Relaxed surfaces of CsTa6Si6N15 (P-62m)

Miller indices refer to the conventional cell with roughly a = 5.1 Å, c = 15.6 Å. A slab's termination, or an adsorbate's site, needn't be the most stable one. Unless it was free, the lattice is the bulk crystal's, which may come from another functional.

A (0001) slab (2 Cs, 30 N, 12 Si and 12 Ta atoms, net moment 1.7 μB), relaxed in r2SCAN:
56
Lattice="5.0997 0 0 0 8.8329 0 0 0 32.002" pbc="T T F"
Cs 5.095 0 8.423
N 3.403 0 11.047
N 0.845 1.461 11.043
N 3.403 2.937 11.049
N 0.853 4.416 11.046
N 3.403 5.896 11.049
N 0.845 7.372 11.043
Si 1.703 0 11.625
Si 4.244 1.485 11.622
Si 1.703 2.951 11.585
Si 4.254 4.416 11.581
Si 1.703 5.882 11.585
Si 4.244 7.348 11.622
N 1.701 0 13.312
N 4.251 1.466 13.312
N 1.699 2.937 13.29
N 4.25 4.416 13.289
N 1.699 5.896 13.29
N 4.251 7.367 13.312
Ta 0.001 0 14.582
Ta 2.549 1.474 14.574
Ta 0.001 2.946 14.564
Ta 2.55 4.416 14.555
Ta 0.001 5.887 14.564
Ta 2.549 7.359 14.574
N 1.7 0 16.009
N 4.25 1.472 16.006
N 1.7 2.944 15.996
N 4.25 4.416 15.993
N 1.7 5.889 15.996
N 4.25 7.361 16.006
Ta 0 0 17.447
Ta 2.551 1.47 17.438
Ta 0 2.943 17.428
Ta 2.551 4.416 17.42
Ta 0 5.89 17.428
Ta 2.551 7.363 17.438
N 1.7 0 18.713
N 4.249 1.479 18.712
N 1.701 2.951 18.69
N 4.251 4.416 18.69
N 1.701 5.882 18.69
N 4.249 7.354 18.712
Si 1.704 0 20.421
Si 4.252 1.465 20.417
Si 1.695 2.932 20.38
Si 4.253 4.416 20.377
Si 1.695 5.901 20.38
Si 4.252 7.367 20.417
N 3.403 0 20.955
N 0.853 1.479 20.953
N 3.394 2.956 20.959
N 0.853 4.416 20.955
N 3.394 5.877 20.959
N 0.853 7.354 20.953
Cs 2.546 4.416 23.579

A (10-10) slab (3 Cs, 45 N, 18 Si and 18 Ta atoms, net moment 2.7 μB), relaxed in r2SCAN:
84
Lattice="5.0997 0 0 0 15.622 0 0 0 28.1644" pbc="T T F"
N 1.588 2.736 7.992
N 1.588 12.886 7.992
Ta 0.126 1.431 8.213
Ta 0.126 14.191 8.213
N 1.556 0 8.316
N 3.327 5.074 8.393
N 3.327 10.548 8.393
Si 1.898 4.28 8.509
Si 1.898 11.342 8.509
N 4.208 2.682 9.534
Cs 2.536 7.811 9.508
N 4.208 12.94 9.534
N 4.169 0 9.57
Ta 2.499 1.442 9.616
Ta 2.499 14.18 9.616
Si 4.232 4.425 9.656
N 0.83 4.925 9.744
N 0.83 10.696 9.744
Si 4.232 11.197 9.656
N 1.69 0 11.123
Ta 5.068 1.427 11.092
N 1.687 2.687 11.106
N 1.687 12.935 11.106
Ta 5.068 14.195 11.092
Si 1.71 4.397 11.202
N 3.409 4.916 11.195
N 3.409 10.706 11.195
Si 1.71 11.225 11.202
N 4.258 0 12.584
Ta 2.551 1.426 12.583
N 4.265 2.679 12.593
Si 4.259 4.371 12.624
N 0.856 4.939 12.643
N 0.856 10.683 12.643
Si 4.259 11.251 12.624
N 4.265 12.943 12.593
Ta 2.551 14.196 12.583
N 1.707 0 14.082
Ta 0.001 1.424 14.082
N 1.712 2.681 14.082
Si 1.723 4.371 14.082
N 3.417 4.932 14.082
Cs 5.077 7.811 14.082
N 3.417 10.69 14.082
Si 1.723 11.251 14.082
N 1.712 12.941 14.082
Ta 0.001 14.198 14.082
Si 4.259 4.371 15.541
N 0.856 4.939 15.521
N 0.856 10.683 15.521
Si 4.259 11.251 15.541
N 4.258 0 15.58
Ta 2.551 1.426 15.581
N 4.265 2.679 15.571
N 4.265 12.943 15.571
Ta 2.551 14.196 15.581
N 1.69 0 17.041
Si 1.71 4.397 16.962
N 3.409 4.916 16.969
N 3.409 10.706 16.969
Si 1.71 11.225 16.962
Ta 5.068 1.427 17.073
N 1.687 2.687 17.058
N 1.687 12.935 17.058
Ta 5.068 14.195 17.073
N 0.83 4.925 18.421
N 0.83 10.696 18.421
Ta 2.499 1.442 18.548
Si 4.232 4.425 18.508
Si 4.232 11.197 18.508
Ta 2.499 14.18 18.548
N 4.169 0 18.595
N 4.208 2.682 18.63
N 4.208 12.94 18.63
Cs 2.536 7.811 18.657
Si 1.898 4.28 19.655
Si 1.898 11.342 19.655
N 1.556 0 19.848
N 3.327 5.074 19.771
N 3.327 10.548 19.771
Ta 0.126 1.431 19.951
Ta 0.126 14.191 19.951
N 1.588 2.736 20.172
N 1.588 12.886 20.172

A (11-22) slab (5 Cs, 75 N, 30 Si and 30 Ta atoms, net moment 4.5 μB), relaxed in r2SCAN with the first 56 atoms held:
140
Lattice="8.8329 0 0 0 16.4333 0 0 0 29.7925" pbc="T T F"
N 1.47 8.288 13.038
N 4.416 8.286 13.042
N 7.363 8.288 13.038
N 1.472 13.532 12.963
N 4.416 13.532 12.963
N 7.361 13.532 12.963
Ta 0 11.907 13.327
Ta 2.944 11.908 13.327
Ta 5.889 11.908 13.327
N 0 2.079 13.698
N 2.947 2.08 13.694
N 5.886 2.08 13.694
Cs 4.416 5.051 13.771
N 1.473 16.1 13.801
N 4.416 16.1 13.802
N 7.36 16.1 13.801
Si 0 8.563 14.028
Si 2.941 8.564 14.022
Si 5.892 8.564 14.022
Ta 0 14.629 14.215
Ta 2.944 14.629 14.215
Ta 5.889 14.629 14.215
Si 1.476 1.276 14.325
Si 4.416 1.274 14.331
Si 7.357 1.276 14.325
N 0 10.172 14.549
N 2.944 10.172 14.549
N 5.889 10.172 14.549
N 0 12.741 15.387
N 2.944 12.741 15.387
N 5.889 12.741 15.387
N 0 7.495 15.466
N 2.947 7.496 15.462
N 5.886 7.496 15.462
Ta 1.472 11.116 15.751
Ta 4.416 11.116 15.751
Ta 7.361 11.116 15.751
N 1.47 1.289 16.118
N 4.416 1.287 16.122
N 7.363 1.289 16.118
Cs 0 4.26 16.195
N 0 15.309 16.226
N 2.944 15.309 16.225
N 5.889 15.309 16.225
Si 1.476 7.773 16.446
Si 7.357 7.773 16.446
Si 4.416 7.771 16.452
Ta 1.472 13.837 16.639
Ta 4.416 13.838 16.639
Ta 7.361 13.837 16.639
Si 2.941 0.485 16.749
Si 5.892 0.485 16.749
Si 0 0.483 16.755
N 1.473 9.381 16.972
N 4.416 9.381 16.973
N 7.36 9.381 16.972
Cs 4.416 8.806 5.83
N 1.486 9.611 8.337
N 7.346 9.611 8.337
N 4.416 9.637 8.388
Si 0 9.906 9.032
Si 2.932 9.931 9.093
Si 5.901 9.931 9.093
N 0 11.695 9.605
N 2.941 11.71 9.611
N 5.892 11.71 9.611
Cs 0 5.396 10.43
Ta 1.468 12.594 10.575
Ta 4.416 12.602 10.583
Ta 7.365 12.594 10.575
N 0 9.085 10.703
N 2.941 9.103 10.723
N 5.892 9.103 10.723
N 0 14.166 10.715
N 2.946 14.168 10.719
N 5.887 14.168 10.719
N 0 0.357 11.404
N 2.941 0.365 11.394
N 5.892 0.365 11.394
N 1.461 2.823 11.411
N 4.416 2.829 11.443
N 7.372 2.823 11.411
Si 1.467 9.322 11.574
Si 4.416 9.317 11.576
Si 7.366 9.322 11.574
Ta 1.474 15.489 11.653
Ta 4.416 15.503 11.652
Ta 7.359 15.489 11.653
Si 0 2.153 11.877
Si 2.94 2.175 11.857
Si 5.893 2.175 11.857
N 1.467 11.072 12.028
N 4.416 11.072 12.029
N 7.366 11.072 12.028
N 1.474 11.933 17.83
N 4.416 11.932 17.829
N 7.359 11.933 17.83
N 1.469 6.771 17.872
N 4.416 6.77 17.851
N 7.364 6.771 17.872
Ta 0 10.299 18.18
Ta 2.944 10.292 18.178
Ta 5.889 10.292 18.178
N 0 0.444 18.519
N 2.949 0.449 18.522
N 5.884 0.449 18.522
N 1.475 14.477 18.669
N 4.416 14.466 18.666
N 7.358 14.477 18.669
Si 0 6.897 18.839
Si 2.976 6.745 18.937
Si 5.857 6.745 18.937
Ta 0 13.03 19.089
Ta 2.942 13.025 19.088
Ta 5.891 13.025 19.088
Si 1.47 16.128 19.141
Si 4.416 16.105 19.13
Si 7.363 16.128 19.141
N 0 8.441 19.687
N 2.946 8.439 19.657
N 5.887 8.439 19.657
Cs 4.416 3.316 19.794
N 0 11.13 20.267
N 2.943 11.132 20.259
N 5.89 11.132 20.259
Ta 4.416 9.531 20.526
Ta 1.486 9.553 20.549
Ta 7.347 9.553 20.549
N 1.473 16.074 20.891
N 4.416 16.085 20.883
N 7.36 16.074 20.891
Ta 1.475 12.212 21.435
Ta 4.416 12.213 21.431
Ta 7.358 12.212 21.435
N 0 13.654 21.375
N 2.95 13.656 21.365
N 5.883 13.656 21.365
Si 0 15.4 21.608
Si 2.944 15.399 21.603
Si 5.889 15.399 21.603

A (11-20) slab (5 Cs, 75 N, 30 Si and 30 Ta atoms, net moment 5.2 μB), relaxed in r2SCAN with the first 56 atoms held:
140
Lattice="8.8329 0 0 0 15.622 0 0 0 29.1292" pbc="T T F"
N 1.472 0 12.44
N 4.416 0 12.44
N 7.361 0 12.44
N 1.473 2.702 12.439
N 4.416 2.702 12.44
N 7.36 2.702 12.439
Si 1.476 4.394 12.438
Si 4.416 4.394 12.444
Si 7.357 4.394 12.438
Si 1.476 11.228 12.438
Si 4.416 11.228 12.444
Si 7.357 11.228 12.438
N 1.473 12.92 12.439
N 4.416 12.92 12.44
N 7.36 12.92 12.439
Ta 0 1.431 13.29
Ta 2.944 1.431 13.29
Ta 5.889 1.431 13.29
Cs 0 7.811 13.29
Ta 0 14.191 13.29
Ta 2.944 14.191 13.29
Ta 5.889 14.191 13.29
N 1.47 4.962 14.138
N 4.416 4.962 14.143
N 7.363 4.962 14.138
N 1.47 10.66 14.138
N 4.416 10.66 14.143
N 7.363 10.66 14.138
N 0 0 14.99
N 2.944 0 14.99
N 5.889 0 14.99
N 0 2.702 14.99
N 2.944 2.702 14.989
N 5.889 2.702 14.989
Si 0 4.394 14.994
Si 2.941 4.394 14.988
Si 5.892 4.394 14.988
Si 0 11.228 14.994
Si 2.941 11.228 14.988
Si 5.892 11.228 14.988
N 0 12.92 14.99
N 2.944 12.92 14.989
N 5.889 12.92 14.989
Ta 1.472 1.431 15.84
Ta 4.416 1.431 15.84
Ta 7.361 1.431 15.84
Cs 4.416 7.811 15.84
Ta 1.472 14.191 15.84
Ta 4.416 14.191 15.84
Ta 7.361 14.191 15.84
N 0 4.962 16.693
N 2.947 4.962 16.688
N 5.886 4.962 16.688
N 0 10.66 16.693
N 2.947 10.66 16.688
N 5.886 10.66 16.688
Cs 0 7.811 8.057
N 4.416 5.013 9.291
N 1.469 5.094 9.309
N 7.364 5.094 9.309
N 1.469 10.528 9.309
N 7.364 10.528 9.309
N 4.416 10.609 9.291
N 0 2.709 9.935
N 2.941 2.687 9.917
N 5.892 2.687 9.917
Si 2.934 4.532 9.874
Si 5.899 4.532 9.874
Si 0 4.566 9.895
Si 0 11.056 9.895
Si 2.934 11.09 9.874
Si 5.899 11.09 9.874
N 0 12.913 9.935
N 2.941 12.935 9.917
N 5.892 12.935 9.917
N 0 0 10.112
N 2.947 0 10.127
N 5.886 0 10.127
Cs 4.416 7.811 10.175
Ta 1.469 1.539 10.559
Ta 4.416 1.528 10.56
Ta 7.364 1.539 10.559
Ta 1.469 14.083 10.559
Ta 4.416 14.094 10.56
Ta 7.364 14.083 10.559
N 0 4.918 11.709
N 2.946 4.905 11.691
N 5.887 4.905 11.691
N 0 10.704 11.709
N 2.946 10.717 11.691
N 5.887 10.717 11.691
Si 1.475 4.392 17.501
Si 4.416 4.391 17.51
Si 7.358 4.392 17.501
Si 1.475 11.23 17.501
Si 4.416 11.231 17.51
Si 7.358 11.23 17.501
N 1.473 0 17.567
N 4.416 0 17.566
N 7.36 0 17.567
N 1.472 2.687 17.565
N 4.416 2.686 17.563
N 7.361 2.687 17.565
N 1.472 12.935 17.565
N 4.416 12.936 17.563
N 7.361 12.935 17.565
Ta 0 1.437 18.417
Ta 2.944 1.438 18.414
Ta 5.889 1.438 18.414
Ta 0 14.185 18.417
Ta 2.944 14.184 18.414
Ta 5.889 14.184 18.414
Cs 0 7.811 18.614
N 1.466 4.907 19.184
N 4.416 4.902 19.186
N 7.367 4.907 19.184
N 1.466 10.715 19.184
N 4.416 10.72 19.186
N 7.367 10.715 19.184
N 0 0 20.127
N 2.944 0 20.126
N 5.889 0 20.126
Si 0 4.444 20.084
Si 2.946 4.473 20.08
Si 5.887 4.473 20.08
Si 2.946 11.149 20.08
Si 5.887 11.149 20.08
Si 0 11.178 20.084
N 0 2.734 20.385
N 2.946 2.747 20.383
N 5.887 2.747 20.383
N 0 12.888 20.385
N 2.946 12.875 20.383
N 5.887 12.875 20.383
Ta 1.475 1.391 20.909
Ta 4.416 1.401 20.9
Ta 7.358 1.391 20.909
Ta 1.475 14.231 20.909
Ta 4.416 14.221 20.9
Ta 7.358 14.231 20.909

A (10-11) slab (3 Cs, 45 N, 18 Si and 18 Ta atoms, net moment 3.3 μB), relaxed in r2SCAN with the first 36 atoms held:
84
Lattice="5.0997 0 0 2.5498 16.2342 0 0 0 30.4154" pbc="T T F"
N 3.398 8.657 12.44
Si 1.698 9.202 12.6
Ta 2.55 15.209 12.765
N 1.701 0.197 13.111
N 6.799 10.831 13.058
Ta 5.1 12.054 13.403
Si 1.704 1.825 13.571
N 3.403 2.372 13.726
N 6.8 13.431 13.792
N 5.948 8.255 13.862
Si 4.248 8.803 14.01
Ta 5.1 14.808 14.182
Cs 5.1 5.113 14.501
N 4.249 10.431 14.473
N 6.799 16.03 14.528
Ta 2.55 11.653 14.82
Si 4.248 1.424 14.991
N 0.848 1.972 15.14
N 4.25 13.03 15.209
N 3.403 7.855 15.276
Si 1.704 8.402 15.43
Ta 2.55 14.407 15.598
N 1.701 10.03 15.891
N 4.249 15.63 15.943
Ta 5.1 11.252 16.236
Si 1.698 1.025 16.401
N 3.398 1.57 16.561
N 6.8 12.63 16.626
N 5.948 7.455 16.69
Si 4.248 8 16.85
Ta 5.1 14.007 17.015
N 4.249 9.629 17.308
N 6.8 15.23 17.361
Ta 2.55 10.852 17.653
Si 4.254 0.624 17.821
N 0.853 1.171 17.976
N 5.877 9.688 8.336
N 4.109 12.01 8.619
Si 4.434 10.374 8.658
Ta 2.728 13.244 9.2
N 3.366 9.47 9.697
Si 1.667 9.963 9.727
N 4.113 14.615 9.717
Cs 4.265 6.002 10.006
Ta 2.788 16.137 10.015
N 6.756 11.704 10.091
N 1.636 1.157 10.232
Ta 5.051 12.859 10.546
Si 1.801 2.787 10.862
N 6.725 14.252 10.891
N 3.371 3.325 11.095
N 5.944 9.097 11.082
Si 4.252 9.591 11.233
Ta 5.081 15.653 11.352
N 4.22 0.64 11.556
N 4.236 11.265 11.628
Ta 2.514 12.47 11.957
Si 4.227 2.33 12.133
N 0.822 2.752 12.378
N 4.247 13.829 12.392
N 3.374 7.085 18.05
N 4.245 12.232 18.026
Si 1.679 7.493 18.277
Ta 2.515 13.589 18.461
N 4.237 14.793 18.787
N 1.668 9.193 18.852
Ta 5.075 10.409 19.07
Si 1.704 0.235 19.185
N 3.398 0.719 19.337
N 5.92 6.536 19.34
N 6.724 11.807 19.524
Si 4.36 7.083 19.554
Cs 2.141 3.889 19.82
Ta 5.05 13.204 19.872
N 4.185 8.7 20.194
N 6.756 14.353 20.325
Ta 2.77 9.94 20.404
N 0.821 0.348 20.718
N 4.108 11.452 20.699
Si 6.771 16.099 20.694
Ta 2.728 12.826 21.223
N 4.113 14.052 21.794
Si 4.439 15.691 21.763
N 3.337 0.121 22.089

A (20-21) slab (5 Cs, 75 N, 30 Si and 30 Ta atoms, net moment 6.3 μB), relaxed in r2SCAN with the first 53 atoms held:
140
Lattice="5.0997 0 0 2.5498 31.5545 0 0 0 27.9701" pbc="T T F"
Si 4.254 25.968 11.911
Ta 5.1 16.061 11.998
N 4.25 27.643 12.148
N 1.7 17.319 12.176
Ta 2.55 28.901 12.326
Si 1.698 18.994 12.416
N 3.398 19.558 12.489
N 4.25 30.318 12.526
N 0.848 9.524 12.563
Si 4.248 10.088 12.636
Ta 5.1 0.181 12.726
N 1.701 1.439 12.904
N 4.249 11.763 12.876
Si 1.704 3.114 13.141
Ta 2.55 13.021 13.055
N 3.403 3.677 13.221
N 4.25 14.438 13.255
N 3.398 25.199 13.287
Si 6.798 25.761 13.372
Ta 2.55 15.855 13.455
Cs 5.1 6.498 13.619
N 4.249 17.113 13.632
N 6.799 27.437 13.606
Ta 5.1 28.695 13.783
Si 4.248 18.789 13.866
N 3.403 9.319 14.018
N 5.948 19.351 13.952
N 6.8 30.112 13.984
Si 1.704 9.881 14.098
Ta 5.1 31.529 14.184
N 1.701 11.557 14.334
N 4.249 1.233 14.362
Ta 5.1 12.815 14.512
Si 4.248 2.908 14.602
N 0.848 3.471 14.676
N 1.7 14.232 14.713
N 5.948 24.992 14.749
Si 4.248 25.556 14.823
Ta 5.1 15.649 14.913
N 1.701 16.907 15.091
N 4.249 27.231 15.063
Ta 2.55 28.489 15.241
Si 1.704 18.582 15.328
N 3.403 19.145 15.407
N 4.25 29.906 15.441
N 0.848 9.113 15.473
Si 4.248 9.675 15.559
Ta 2.55 31.323 15.642
N 1.7 1.027 15.819
N 4.249 11.351 15.793
Cs 5.1 21.966 15.806
Ta 2.55 12.609 15.97
Si 1.698 2.703 16.053
N 1.593 12.331 8.313
N 3.336 9.96 8.363
Si 1.898 10.717 8.581
Ta 5.246 13.604 8.722
N 1.568 15.011 9.029
N 4.128 28.036 9.036
Cs 4.063 6.811 9.073
Ta 5.228 16.437 9.128
N 1.601 17.741 9.057
N 5.893 25.697 9.065
Si 4.446 26.419 9.273
Ta 2.738 29.329 9.465
N 0.823 9.934 9.718
Si 4.229 10.451 9.704
Si 1.902 19.216 9.746
N 3.33 20.018 9.723
N 4.209 12.194 9.845
N 4.131 30.745 9.788
Ta 0.242 0.735 9.877
N 1.642 2.006 9.923
Ta 2.505 13.407 10.111
Si 1.798 3.706 10.328
N 4.179 14.844 10.28
N 3.368 25.659 10.417
Si 6.772 26.174 10.409
N 3.367 4.271 10.495
Ta 2.511 16.265 10.517
N 4.215 17.508 10.601
N 6.776 27.923 10.557
Si 4.223 19.233 10.919
Cs 2.332 22.662 10.924
Ta 5.068 29.114 10.854
N 5.927 19.704 11.043
N 6.739 30.537 11.007
N 3.406 9.749 11.151
Si 1.708 10.256 11.229
Ta 2.54 0.432 11.268
N 4.228 1.672 11.306
N 1.691 11.967 11.402
Si 4.228 3.422 11.648
Ta 5.076 13.221 11.572
N 0.821 3.878 11.84
N 1.698 14.633 11.809
N 5.959 25.47 11.858
N 3.403 3.225 16.112
N 4.246 14.029 16.156
N 3.379 24.834 16.184
Si 6.777 25.308 16.318
Ta 2.523 15.443 16.394
N 4.238 16.682 16.559
N 6.774 27.032 16.628
Si 4.255 18.393 16.744
Ta 5.068 28.272 16.72
N 5.95 18.9 16.81
N 3.376 8.945 16.917
N 6.74 29.694 16.947
Si 1.674 9.431 17.042
Ta 5.069 31.121 17.123
N 4.225 0.784 17.384
N 1.664 11.148 17.365
Si 4.229 2.523 17.55
Ta 5.061 12.393 17.452
N 5.884 24.509 17.499
Si 4.452 25.298 17.491
N 0.831 3.028 17.563
N 1.627 13.811 17.688
Ta 5.053 15.257 17.853
N 1.658 16.464 18.123
Ta 2.684 28.09 18.112
Cs 2.497 5.925 18.221
N 0.792 8.611 18.236
Si 4.459 9.42 18.217
N 3.378 18.702 18.241
N 4.16 26.786 18.166
N 4.125 29.514 18.209
Si 1.678 18.239 18.278
Ta 2.687 30.906 18.51
Si 1.905 2.207 18.681
Ta 2.686 12.222 18.838
N 1.61 0.596 18.934
N 3.332 2.983 18.904
N 4.145 10.893 18.909
N 4.116 13.649 18.93
Ta 2.703 15.079 19.247
Si 4.447 17.959 19.394
N 4.143 16.329 19.636
N 5.898 18.651 19.632

A (11-20) slab (5 Cs, 75 N, 30 Si and 30 Ta atoms, net moment 2.9 μB), relaxed in r2SCAN with the first 41 atoms held:
140
Lattice="8.8329 0 0 0 15.622 0 0 0 28.2808" pbc="T T F"
Ta 0 1.431 12.441
Ta 2.944 1.431 12.441
Ta 5.889 1.431 12.441
Cs 0 7.811 12.441
Ta 0 14.191 12.441
Ta 2.944 14.191 12.441
Ta 5.889 14.191 12.441
N 1.47 4.962 13.29
N 4.416 4.962 13.294
N 7.363 4.962 13.29
N 1.47 10.66 13.29
N 4.416 10.66 13.294
N 7.363 10.66 13.29
N 0 0 14.141
N 2.944 0 14.141
N 5.889 0 14.141
N 0 2.702 14.142
N 2.944 2.702 14.141
N 5.889 2.702 14.141
Si 0 4.394 14.145
Si 2.941 4.394 14.139
Si 5.892 4.394 14.139
Si 0 11.228 14.145
Si 2.941 11.228 14.139
Si 5.892 11.228 14.139
N 0 12.92 14.142
N 2.944 12.92 14.141
N 5.889 12.92 14.141
Ta 1.472 1.431 14.991
Ta 4.416 1.431 14.991
Ta 7.361 1.431 14.991
Cs 4.416 7.811 14.991
Ta 1.472 14.191 14.991
Ta 4.416 14.191 14.991
Ta 7.361 14.191 14.991
N 0 4.962 15.844
N 2.947 4.962 15.84
N 5.886 4.962 15.84
N 0 10.66 15.844
N 2.947 10.66 15.84
N 5.886 10.66 15.84
Cs 4.416 7.811 7.088
N 1.48 5.061 8.424
N 4.416 5.072 8.43
N 7.353 5.061 8.424
N 1.48 10.56 8.424
N 4.416 10.55 8.43
N 7.353 10.56 8.424
N 0 2.702 8.987
N 2.943 2.697 8.986
N 5.89 2.697 8.986
Si 0 4.575 8.995
Si 2.949 4.558 9.01
Si 5.884 4.558 9.01
Si 0 11.047 8.995
Si 2.949 11.064 9.01
Si 5.884 11.064 9.01
N 0 12.92 8.987
N 2.943 12.925 8.986
N 5.89 12.925 8.986
N 0 0 9.298
N 2.946 0 9.303
N 5.887 0 9.303
Ta 1.471 1.56 9.641
Ta 4.416 1.563 9.646
Ta 7.362 1.56 9.641
Ta 1.471 14.062 9.641
Ta 4.416 14.059 9.646
Ta 7.362 14.062 9.641
N 0 4.894 10.832
N 2.942 4.88 10.828
N 5.89 4.88 10.828
N 0 10.727 10.832
N 2.942 10.742 10.828
N 5.89 10.742 10.828
N 1.47 2.611 11.456
N 4.416 2.617 11.46
N 7.363 2.611 11.456
N 1.47 13.011 11.456
N 4.416 13.005 11.46
N 7.363 13.011 11.456
Si 1.475 4.395 11.566
Si 4.416 4.417 11.572
Si 7.358 4.395 11.566
Si 1.475 11.227 11.566
Si 4.416 11.205 11.572
Si 7.358 11.227 11.566
N 1.472 0 11.713
N 4.416 0 11.715
N 7.361 0 11.713
N 1.474 0 16.716
N 4.416 0 16.715
N 7.359 0 16.716
N 1.475 2.687 16.715
N 4.416 2.682 16.701
N 7.358 2.687 16.715
Si 1.481 4.404 16.678
Si 4.416 4.399 16.684
Si 7.352 4.404 16.678
Si 1.481 11.218 16.678
Si 4.416 11.222 16.684
Si 7.352 11.218 16.678
N 1.475 12.935 16.715
N 4.416 12.94 16.701
N 7.358 12.935 16.715
Ta 0 1.439 17.564
Ta 2.944 1.444 17.563
Ta 5.889 1.444 17.563
Ta 0 14.183 17.564
Ta 2.944 14.178 17.563
Ta 5.889 14.178 17.563
Cs 0 7.811 17.683
N 1.469 4.911 18.347
N 4.416 4.918 18.323
N 7.364 4.911 18.347
N 1.469 10.711 18.347
N 4.416 10.704 18.323
N 7.364 10.711 18.347
Si 0 4.465 19.228
Si 0 11.157 19.228
N 0 0 19.287
N 2.943 0 19.274
N 5.89 0 19.274
Si 2.978 4.581 19.37
Si 5.855 4.581 19.37
Si 2.978 11.041 19.37
Si 5.855 11.041 19.37
N 2.949 2.751 19.525
N 5.884 2.751 19.525
N 2.949 12.871 19.525
N 5.884 12.871 19.525
N 0 2.738 19.553
N 0 12.884 19.553
Ta 1.489 1.406 20.042
Ta 4.416 1.432 20.025
Ta 7.344 1.406 20.042
Ta 1.489 14.216 20.042
Ta 4.416 14.19 20.025
Ta 7.344 14.216 20.042
Cs 4.416 7.811 20.887

A (11-23) slab (5 Cs, 75 N, 30 Si and 30 Ta atoms, net moment 3.5 μB), relaxed in r2SCAN with the first 69 atoms held:
140
Lattice="8.8329 0 0 4.4165 17.3943 0 0 0 30.423" pbc="T T F"
Ta 4.416 14.194 12.53
Ta 7.361 14.194 12.53
Ta 10.305 14.194 12.53
N 2.947 0.719 12.554
N 5.886 0.719 12.554
N 8.833 0.717 12.559
N 4.416 6.956 12.774
N 7.363 6.958 12.77
N 10.302 6.958 12.77
Cs 4.416 3.651 13.045
Si 5.892 17.23 13.067
Si 8.833 17.227 13.073
Si 11.774 17.23 13.067
N 4.416 12.161 13.427
N 7.361 12.161 13.427
N 10.305 12.161 13.427
Ta 2.944 10.502 13.561
Ta 5.889 10.502 13.561
Ta 8.833 10.502 13.561
Si 2.941 7.095 13.783
Si 5.892 7.095 13.783
Si 8.833 7.092 13.788
N 2.944 8.614 14.529
N 5.889 8.614 14.529
N 8.833 8.613 14.529
N 4.416 14.587 14.616
N 7.36 14.588 14.615
N 10.306 14.588 14.615
Ta 5.889 13.073 14.82
Ta 8.833 13.073 14.82
Ta 11.777 13.073 14.82
N 5.886 16.992 14.844
N 8.833 16.99 14.849
N 11.78 16.992 14.844
N 2.947 5.837 15.06
N 5.886 5.837 15.06
N 8.833 5.835 15.064
Cs 8.833 2.53 15.335
Si 4.416 16.105 15.363
Si 7.357 16.108 15.357
Si 10.309 16.108 15.357
N 2.944 11.04 15.717
N 5.889 11.04 15.717
N 8.833 11.04 15.717
Ta 4.416 9.381 15.851
Ta 7.361 9.381 15.851
Ta 10.305 9.381 15.851
Si 4.416 5.971 16.079
Si 7.357 5.973 16.073
Si 10.309 5.973 16.073
N 4.416 7.492 16.819
N 7.36 7.492 16.819
N 10.306 7.492 16.819
N 5.889 13.466 16.905
N 8.833 13.466 16.906
N 11.777 13.466 16.905
Ta 4.416 11.952 17.11
Ta 7.361 11.951 17.11
Ta 10.305 11.951 17.11
N 4.416 15.869 17.139
N 7.363 15.871 17.134
N 10.302 15.871 17.134
N 1.47 4.715 17.35
N 4.416 4.713 17.354
N 7.363 4.715 17.35
Cs 4.416 1.408 17.625
Si 5.892 14.987 17.647
Si 11.774 14.987 17.647
Si 8.833 14.984 17.653
Cs 8.832 8.029 5.927
N 7.383 8.892 8.293
N 10.283 8.892 8.293
N 4.417 8.988 8.324
Si 8.833 9.133 9.103
Si 2.875 9.158 9.105
Si 5.959 9.158 9.105
N 2.942 10.808 9.8
N 5.892 10.808 9.8
N 8.833 10.794 9.831
N 2.946 8.09 10.572
N 5.887 8.09 10.572
N 8.833 8.087 10.591
Ta 4.416 11.585 10.922
Ta 7.364 11.568 10.918
Ta 10.302 11.568 10.918
N 5.885 13.026 11.324
N 8.833 13.031 11.323
N 11.781 13.026 11.324
Si 4.417 8.19 11.464
Si 7.363 8.172 11.47
Si 10.303 8.172 11.47
N 4.416 9.862 12.153
N 7.357 9.856 12.158
N 10.309 9.856 12.158
N 5.889 15.57 12.388
N 8.833 15.569 12.394
N 11.777 15.57 12.388
N 4.416 9.901 18.023
N 7.36 9.901 18.023
N 10.306 9.901 18.023
Ta 2.945 8.231 18.138
Ta 5.888 8.231 18.138
Ta 8.833 8.228 18.146
Si 8.833 4.739 18.328
Si 2.954 4.576 18.434
Si 5.879 4.576 18.434
N 4.416 12.301 19.206
N 7.357 12.309 19.209
N 10.309 12.309 19.209
N 2.945 6.178 19.343
N 5.888 6.178 19.343
N 8.833 6.167 19.364
Ta 2.943 10.809 19.423
Ta 5.89 10.809 19.423
Ta 8.833 10.813 19.424
N 5.882 14.727 19.399
N 8.833 14.714 19.395
N 11.784 14.727 19.399
Cs 8.833 0.363 19.923
Si 4.416 13.857 19.903
Si 7.363 13.875 19.909
Si 10.302 13.875 19.909
Ta 4.416 7.137 20.35
N 2.942 8.765 20.315
N 5.891 8.765 20.315
N 8.833 8.763 20.324
Ta 7.349 7.156 20.379
Ta 10.317 7.156 20.379
Ta 4.416 9.667 21.627
Ta 7.359 9.672 21.629
Ta 10.307 9.672 21.629
N 4.416 13.579 21.628
N 7.359 13.575 21.63
N 10.306 13.575 21.63
N 2.951 11.11 21.758
N 5.882 11.11 21.758
N 8.833 11.112 21.763
Si 5.89 12.803 22.242
Si 8.833 12.805 22.245
Si 11.776 12.803 22.242
